Relaxed structures: amorphous Hf43Al37Zr20 oxide

A learned potential made each cell by melting and quenching, and DFT then relaxed it at 0 K.

A cell of the glass, with its volume free (Al14Hf16O67Zr7), relaxed in r2SCAN+rVV10:
104
Lattice="10.6423 0 0 0 10.6423 0 0 0 10.6423" pbc="T T T"
Hf 3.987 1.201 0.024
O 1.908 1.151 0.14
O 2.272 4.493 0.157
O 5.708 7.38 0.241
O 0.72 6.76 0.386
O 0.348 9.569 0.509
O 7.535 9.707 0.497
O 7.646 4.004 0.675
O 5.227 4.822 0.692
Al 6.663 5.895 0.908
Al 1.635 8.358 0.894
O 3.056 7.146 1.081
Al 1.95 5.812 1.231
O 5.842 1.046 1.332
O 0.416 2.717 1.395
Al 9.069 2.879 1.373
O 9.221 0.966 1.465
O 3.881 2.587 1.518
Hf 4.562 8.435 1.543
Hf 0.553 0.587 1.672
Zr 5.97 3.049 1.69
O 2.692 9.374 2.05
Hf 7.463 0.045 2.166
O 9.69 4.389 2.288
O 7.727 2.419 2.634
O 7.15 6.191 2.605
O 1.824 5.54 2.916
O 6.079 8.932 2.869
O 1.949 1.356 3.008
O 10.082 7.317 3.127
Al 3.566 2.116 3.191
O 4.41 6.98 3.246
O 0.489 10.019 3.327
Zr 0.81 3.508 3.353
Zr 9.064 5.732 3.602
O 8.579 9.652 3.746
O 5.159 2.871 3.846
Al 2.836 6.561 3.948
O 4.17 0.551 3.953
O 2.762 3.472 4.03
Al 10.09 8.799 3.953
Hf 2.398 10.171 4.041
O 10.176 2.189 4.053
Hf 6.19 7.275 4.136
O 6.95 0.766 4.306
O 2.107 8.089 4.541
O 7.844 4.312 4.604
Hf 8.324 2.414 4.705
O 10.632 4.821 4.802
Al 5.399 1.31 5.067
O 7.988 6.688 5.32
Al 7.976 10.319 5.251
Hf 4.029 3.941 5.522
O 5.545 5.478 5.456
O 3.109 5.844 5.568
O 5.129 8.088 5.731
O 10.367 8.511 5.73
O 2.034 0.263 5.821
O 6.559 2.691 6.115
Al 1.359 7.823 6.128
O 8.813 0.862 6.203
O 7.579 8.974 6.229
O 4.139 2.041 6.286
O 5.742 0.226 6.528
O 2.064 3.489 6.486
Zr 7.232 4.774 6.531
O 9.174 3.333 6.56
Zr 0.294 4.342 6.767
Al 5.953 9.194 6.831
O 0.731 6.362 6.955
Hf 4.407 6.606 7.044
Zr 8.98 7.668 7.097
Hf 2.311 1.545 7.307
O 2.712 8.07 7.252
O 4.749 4.207 7.626
O 8.822 5.702 7.657
Hf 5.711 2.007 7.898
O 6.281 6.304 7.888
Hf 9.028 1.783 8.013
O 0.431 2.294 8.063
O 5.209 8.477 8.285
O 7.475 3.48 8.377
O 1.645 10.512 8.377
O 4.063 0.738 8.522
O 10.505 8.148 8.505
O 7.233 0.845 8.7
O 7.81 8.547 8.674
Zr 3.394 9.428 8.718
O 3.25 6.045 8.75
O 9.607 0.049 9.046
O 0.199 4.817 9.049
Hf 1.261 6.678 8.991
O 2.828 2.822 9.079
Al 6.571 7.423 9.294
Al 0.399 9.67 9.33
Hf 8.661 4.643 9.505
Al 8.005 10.092 9.539
Hf 4.047 4.354 9.654
O 2.023 8.469 9.781
O 5.284 2.627 9.879
O 9.507 2.822 10.075
Hf 1.026 2.985 10.065
O 7.745 6.277 10.181
O 4.245 9.814 10.618

A cell of the glass, with its volume free (Al12Hf15O62Zr7), relaxed in r2SCAN+rVV10:
96
Lattice="10.4024 0 0 0 10.4024 0 0 0 10.4024" pbc="T T T"
O 1.962 1.571 0.018
O 9.337 1.585 0.093
O 4.648 8.471 0.078
Hf 7.432 5.197 0.254
O 4.018 3.303 0.545
O 4.19 0.655 0.753
O 5.288 6.224 1.11
O 8.896 8.588 1.068
O 0.507 10.318 1.057
Al 0.706 8.612 1.211
O 6.628 0.272 1.282
O 1.458 4.698 1.253
Hf 3.686 5.058 1.439
O 6.78 3.653 1.502
Hf 2.45 0.513 1.734
Al 4.289 7.891 1.68
O 2.568 8.812 1.684
Al 9.914 1.375 1.814
Hf 5.345 2.134 1.769
O 8.533 5.587 1.907
Zr 7.617 9.362 2.37
O 1.145 1.942 2.486
O 9.471 3.119 2.514
Al 0.778 3.673 2.582
O 0.458 7.523 2.579
O 3.298 6.766 2.699
O 5.615 8.474 2.755
O 4.454 3.873 2.87
Al 9.32 6.726 2.941
O 9.146 0.205 3.045
O 3.637 1.306 3.208
Zr 7.737 3.85 3.378
O 6.469 2.048 3.498
Al 2.017 7.874 3.456
O 8.087 7.796 3.653
O 1.566 9.751 3.724
O 1.615 4.492 3.878
Al 10.273 10.082 4.344
O 7.035 5.532 4.365
O 9.734 5.76 4.372
Hf 5.765 7.19 4.352
Hf 3.571 4.07 4.623
Hf 2.562 0.877 4.932
O 4.394 5.83 4.901
O 8.23 2.738 5.141
O 1.786 7.151 5.083
O 0.308 1.134 5.202
Al 0.869 5.438 5.335
O 4.24 8.194 5.391
O 9.927 8.717 5.368
Hf 6.365 1.664 5.542
O 5.222 3.394 5.583
O 4.461 0.574 5.74
O 2.556 2.666 5.669
Zr 8.504 6.796 5.758
O 6.786 7.868 5.896
Al 9.726 2.329 5.973
O 7.277 0.054 6.162
O 0.197 3.855 6.241
Al 3.376 6.677 6.187
O 2.434 5.098 6.296
O 2.064 9.915 6.386
O 10.381 6.349 6.84
Hf 0.792 8.366 6.904
O 7.828 5.234 6.993
Hf 3.953 9.408 6.975
Al 2.087 3.566 7.225
Zr 5.725 4.378 7.32
Al 7.178 9.105 7.254
O 6.709 2.503 7.436
O 4.765 6.199 7.384
O 2.68 7.761 7.544
O 8.594 8.048 7.547
O 9.47 2.137 7.782
Hf 9.482 4.546 7.943
O 1.819 1.953 8.021
O 3.84 3.567 7.958
O 5.602 8.678 8.12
O 0.124 9.544 8.481
O 4.143 0.305 8.556
O 1.081 4.394 8.61
O 7.533 10.097 8.955
Zr 7.735 1.858 9.098
Zr 0.466 1.015 9.162
Zr 3.614 2.116 9.328
O 5.894 4.931 9.298
Hf 5.092 6.828 9.289
O 8.285 3.808 9.451
O 9.458 5.963 9.509
Hf 8.994 7.995 9.506
O 5.872 1.864 9.861
O 7.151 7.157 9.868
Hf 5.599 10.102 9.861
Hf 1.218 5.764 10.004
O 3.179 6.074 10.011
O 0.652 7.701 10.146

A cell of the glass, with its volume free (Al14Hf15O65Zr7), relaxed in r2SCAN+rVV10:
101
Lattice="10.7315 0 0 0 10.7315 0 0 0 10.7315" pbc="T T T"
O 1.382 6.158 0.446
O 9.997 7.632 0.433
Al 1.126 7.995 0.615
Zr 5.856 5.899 0.709
Zr 10.219 5.399 0.777
O 0.972 9.86 0.909
O 7.543 7.189 0.998
Hf 9.321 1.563 1.232
Hf 6.595 9.009 1.165
O 8.432 10.218 1.164
O 9.309 3.586 1.304
Al 4.574 0.791 1.455
Al 2.081 2.801 1.514
O 5.783 2.053 1.641
O 0.583 1.826 1.671
O 3.004 1.317 1.96
O 4.794 4.676 2.053
O 5.354 7.446 2.064
Hf 9.561 8.733 2.267
O 5.124 10.08 2.267
O 0.774 7.945 2.426
Al 5.735 3.35 2.75
O 2.076 4.076 2.671
O 9.58 5.63 2.715
Hf 1.43 0.294 2.885
Al 8.829 3.895 3.043
O 8.545 2.045 3.086
O 7.651 8.815 3.083
O 10.093 10.58 3.247
O 7.109 4.304 3.25
Hf 4.346 8.488 3.365
O 2.975 6.934 3.47
Hf 3.528 5.009 3.615
O 2.576 9.511 3.571
O 4.68 3.044 4.105
Al 8.747 0.756 4.216
O 9.844 8.003 4.216
Al 9.666 6.128 4.442
Hf 1.326 7.925 4.397
O 1.925 1.291 4.559
O 9.286 4.279 4.775
O 5.186 5.785 4.842
O 5.451 8.453 4.971
O 7.419 0.057 5.149
O 0.605 6.148 5.133
O 7.99 6.547 5.061
Zr 7.658 8.658 5.092
Hf 6.965 4.85 5.301
O 2.852 4.244 5.435
Zr 3.413 2.226 5.473
O 9.689 1.327 5.561
O 7.327 2.884 5.747
O 2.859 7.31 6.03
O 1.161 9.34 5.982
O 4.903 1.17 6.505
Hf 5.099 7.095 6.544
O 9.11 9.225 6.514
Hf 9.479 3.107 6.58
Hf 1.935 5.519 6.676
Zr 10.55 10.604 6.818
Hf 6.865 1.408 6.98
O 6.714 8.214 7.038
O 0.342 4.299 7.133
O 5.909 5.216 7.131
O 8.525 5.002 7.234
O 2.824 2.407 7.443
O 0.057 1.8 7.699
Hf 2.145 8.555 7.751
O 0.892 6.893 7.865
O 3.455 10.053 7.89
Al 8.036 8.898 7.978
O 7.958 0.03 8.129
O 8.187 2.72 8.076
O 3.976 7.465 8.164
Hf 10.027 5.762 8.344
Zr 3.931 1.06 8.544
O 2.536 4.849 8.512
O 9.009 7.489 8.477
O 0.599 9.788 8.527
O 5.792 2.37 8.627
Hf 6.996 4.458 8.666
Zr 1.35 2.975 8.801
O 6.59 6.34 9.508
O 2.063 1.158 9.621
O 0.144 4.367 9.713
O 7.724 9.048 9.838
Al 8.352 0.022 9.92
Al 4.001 7.819 9.872
O 8.806 5.512 10.028
O 2.302 8.331 9.976
Al 8.185 7.251 10.059
Al 0.866 10.673 10.057
O 10.007 0.671 10.19
Al 2.588 5.216 10.263
O 4.797 0.926 10.442
Al 6.101 2.228 10.512
O 5.199 8.805 10.539
O 7.686 1.506 10.618
O 6.324 4.006 10.583
O 4.022 6.187 10.589
O 2.478 3.509 10.702

A cell of the glass, with its volume free (Al12Hf15O62Zr7), relaxed in r2SCAN+rVV10:
96
Lattice="10.5496 0 0 0 10.5496 0 0 0 10.5496" pbc="T T T"
O 7.318 3.091 0.246
Hf 1.678 5.107 0.265
O 4.864 2.668 0.395
O 5.846 5.62 0.371
O 0.051 8.52 0.537
Al 3.651 10.535 0.528
O 2.539 7.184 0.622
Zr 6.947 8.972 0.9
O 7.727 0.377 1.199
O 8.525 5.31 1.188
O 5.323 10.248 1.193
O 2.979 1.341 1.429
Zr 4.365 6.616 1.423
Al 1.628 8.726 1.441
O 3.421 4.785 1.491
Hf 9.878 6.886 1.737
Al 7.813 3.809 1.94
O 0.559 5.105 2.021
Hf 9.451 0.652 2.145
O 9.452 2.686 2.082
O 3.126 9.466 2.13
Hf 4.005 2.953 2.229
O 8.545 8.611 2.211
O 0.726 10.36 2.303
O 5.961 7.835 2.381
O 6.006 3.578 2.542
O 0.992 7.659 2.748
Al 0.234 3.607 2.857
O 1.843 2.804 2.98
O 3.653 7.219 3.25
Zr 2.293 0.614 3.278
O 4.425 0.882 3.482
Hf 4.646 9.093 3.496
O 7.983 4.272 3.664
O 9.268 6.667 3.686
Al 2.044 6.971 3.959
O 9.133 0.645 4.1
Hf 7.788 8.139 4.086
O 6.432 9.882 4.207
O 4.139 3.432 4.276
O 0.014 3.843 4.606
O 2.131 5.399 4.553
Hf 6.208 3.909 4.65
Al 5.576 0.852 4.819
O 3.083 9.695 4.876
Hf 2.203 3.571 5
O 1.833 1.502 5.105
Hf 9.109 5.191 5.103
O 7.185 6.533 5.119
O 6.685 2.096 5.174
O 5.007 8.039 5.332
O 8.998 8.749 5.505
O 1.835 7.689 5.602
Zr 9.045 0.269 6.054
O 5.201 5.125 6.09
Al 3.458 8.245 6.14
O 4.542 0.905 6.308
O 7.753 4.182 6.269
Al 5.85 6.793 6.285
O 0.461 10.137 6.259
Zr 2.349 0.39 6.631
O 9.95 6.186 6.618
Zr 0.087 7.996 6.641
O 2.604 3.455 6.972
O 7.235 10.044 7.012
O 3.891 6.901 7.337
O 9.281 1.804 7.474
Hf 3.869 4.812 7.626
O 3.628 9.365 7.577
O 6.541 7.463 7.827
Hf 5.453 0.092 7.881
Zr 7.739 3.349 8.03
O 9.427 9.051 8.21
O 1.31 8.145 8.318
O 1.39 0.719 8.401
Al 7.68 8.807 8.384
O 6.545 1.755 8.529
O 5.402 4.135 8.64
O 7.594 5.284 9.01
Hf 0.168 2.163 9.137
O 9.444 3.718 9.147
Hf 3.143 7.759 9.138
O 2.91 5.668 9.225
Al 6.477 6.629 9.489
Hf 0.387 9.619 9.48
O 6.785 9.911 9.506
O 4.456 0.524 9.551
Al 9.023 5.189 10.023
O 1.409 3.314 10.132
O 4.981 7.747 10.146
O 7.788 7.711 10.071
Al 5.815 3.999 10.346
O 10.514 6.065 10.275
O 2.349 9.509 10.33
O 10.136 0.768 10.403
Hf 6.292 1.228 10.525

A cell of the glass, with its volume free (Al14Hf15O65Zr7), relaxed in r2SCAN+rVV10:
101
Lattice="10.5829 0 0 0 10.5829 0 0 0 10.5829" pbc="T T T"
Al 8.858 1.271 0.104
O 7.324 2.365 0.171
O 0.505 5.467 0.473
O 5.53 4.08 0.612
O 3.722 8.671 0.553
Al 5.076 5.823 0.785
O 3.722 1.474 1.127
O 9.628 7.668 1.237
Hf 7.36 7.829 1.162
O 8.545 0.055 1.534
O 9.275 2.564 1.629
Hf 7.554 4.071 1.571
O 2.5 4.339 1.65
O 1.278 1.898 1.768
Zr 10.568 9.578 1.826
O 6.649 6.043 1.882
Hf 0.413 3.874 1.978
O 1.916 9.865 2.027
O 5.879 8.631 2.234
O 9.22 4.949 2.384
O 4.318 6.476 2.35
Hf 3.671 8.866 2.546
Al 8.945 1.276 2.795
Al 9.733 6.596 2.805
O 0.909 5.829 2.978
O 8.073 7.483 3.143
Hf 2.609 1.563 3.185
O 6.653 3.554 3.198
O 10.376 0.365 3.282
Zr 2.963 5.332 3.299
O 3.992 0.085 3.592
O 10.453 8.236 3.559
O 3.789 3.174 3.772
Hf 6.055 7.1 3.788
O 2.507 7.554 3.794
O 1.206 3.257 3.876
Al 5.454 2.889 4.198
O 8.821 1.925 4.427
O 4.574 8.438 4.434
O 6.173 1.304 4.524
Al 0.93 6.989 4.484
O 9.837 6.271 4.784
Hf 8.65 8.112 5.035
O 1.79 0.845 5.137
O 4.772 6.058 5.1
O 6.759 8.73 5.067
Hf 10.352 0.721 5.311
O 2.157 5.546 5.259
O 7.293 6.064 5.327
Hf 5.265 10.243 5.318
O 9.099 9.896 5.439
Al 1.484 3.934 5.478
Zr 3.343 7.559 5.846
O 5.746 3.536 5.856
Zr 7.554 1.984 6.026
O 1.281 7.811 6.075
O 10.574 4.142 6.326
Al 5.931 5.32 6.344
O 4.251 1.285 6.496
Hf 9.001 5.464 6.476
O 3.599 9.522 6.453
O 2.303 3.06 6.797
O 6.702 0.367 6.872
O 9.424 1.532 6.918
O 8.017 3.734 6.917
O 9.252 7.527 6.965
Hf 2.449 0.551 7.096
O 0.415 10.105 7.283
Al 0.236 8.335 7.394
Hf 4.338 3.034 7.455
O 4.466 5.066 7.485
O 6.973 5.793 7.861
O 3.572 7.523 8.002
O 6.146 8.721 8.224
Zr 0.571 3.558 8.275
O 1.092 1.562 8.419
O 9.63 5.094 8.45
Al 10.045 0.704 8.457
Al 6.868 10.33 8.51
O 6.057 2.847 8.557
Al 3.407 5.913 8.58
O 1.868 5.084 8.683
Al 6.825 7.236 8.856
Hf 7.831 3.811 8.997
O 0.527 7.784 9.004
O 2.828 10.431 9.05
O 8.435 0.189 9.163
O 3.578 2.45 9.254
O 9.431 2.539 9.285
Zr 4.256 9.065 9.362
O 5.593 0.197 9.687
O 8.186 7.822 9.795
Zr 9.886 6.601 9.933
O 1.234 3.251 10.322
O 3.618 5.727 10.301
O 5.826 7.125 10.33
O 8.111 5.138 10.441
O 0.04 0.382 10.475
Hf 1.977 1.353 10.468
Hf 5.207 2.148 10.473
Al 2.099 4.831 10.546

A cell of the glass, with its volume free (Al12Hf15O62Zr7), relaxed in r2SCAN+rVV10:
96
Lattice="10.4818 0 0 0 10.4818 0 0 0 10.4818" pbc="T T T"
O 10.427 9.711 0.065
Al 5.918 5.066 0.196
O 2.518 0.687 0.28
Al 8.912 5.701 0.447
O 10.094 1.855 0.518
Hf 3.96 2.107 0.623
O 5.408 9.533 0.592
Al 1.591 9.669 0.56
O 0.231 6.314 0.658
O 6.105 1.636 0.843
Al 9.27 0.249 0.998
O 8.69 4.191 1.694
O 5.889 5.246 1.943
O 8.281 6.651 1.917
O 4.536 7.587 1.905
O 2.025 8.656 1.857
Al 1.066 5.729 2.022
Al 9.815 2.815 2.054
O 0.656 4.019 2.232
O 2.746 5.244 2.209
O 8.549 1.419 2.345
Al 6.839 1.812 2.406
O 9.554 9.679 2.479
O 3.745 2.27 2.603
Zr 5.573 9.212 2.637
Hf 4.325 5.957 3.131
O 0.417 1.87 3.25
Hf 7.598 5.071 3.18
Hf 9.205 7.873 3.234
O 5.979 0.623 3.367
O 6.818 3.187 3.443
O 0.332 6.546 3.432
Zr 2.183 3.342 3.455
Al 2.361 8.84 3.518
O 7.025 8.332 3.676
O 3.874 9.796 3.726
Hf 9.879 0.429 4.112
O 3.115 7.35 4.234
O 1.051 9.552 4.427
O 3.708 4.521 4.53
O 5.967 5.834 4.484
O 8.566 6.42 4.587
Zr 4.386 1.062 4.698
O 2.535 1.826 4.815
O 8.709 4.057 4.81
Al 7.428 2.834 5.117
O 9.222 8.86 5.15
O 8.243 1.244 5.205
O 1.07 3.913 5.215
Zr 10.356 5.508 5.311
O 5.526 2.728 5.512
Hf 7.098 7.365 5.673
O 5.1 7.983 5.973
O 0.116 0.806 6.087
Hf 5.064 4.759 6.073
O 1.069 7.114 6.055
Hf 3.074 7.537 6.236
O 5.492 0.204 6.295
Hf 0.292 9.108 6.523
Zr 1.579 2.312 6.587
O 6.902 5.588 6.85
O 2.393 9.338 6.92
O 3.476 1.495 7.04
O 7.389 2.92 7.03
O 3.672 5.846 7.082
Hf 8.725 1.187 7.212
O 7.285 8.509 7.237
Al 5.699 9.169 7.18
O 9.753 5.622 7.26
Hf 5.508 1.895 7.553
O 4.883 3.778 7.846
O 9.748 2.773 7.858
O 9.358 9.979 7.927
O 1.822 3.877 7.953
Hf 8.293 4.514 8.057
O 0.275 8.16 8.317
O 1.324 1.223 8.416
O 7.025 0.877 8.495
Hf 2.992 0.052 8.604
O 4.652 9.03 8.555
Hf 3.434 4.708 9.027
Hf 0.402 6.366 9.056
O 4.665 1.098 9.32
Al 9.287 8.895 9.379
O 2.384 6.345 9.497
Zr 0.641 2.814 9.552
O 9.883 4.554 9.609
O 8.952 7.135 9.682
O 2.454 8.914 9.713
O 4.959 6.238 9.769
O 7.459 4.935 9.887
Al 6.395 0.298 10.123
Zr 4.113 7.941 10.321
O 2.417 3.354 10.362
O 4.779 3.8 10.391
O 7.994 10.005 10.473
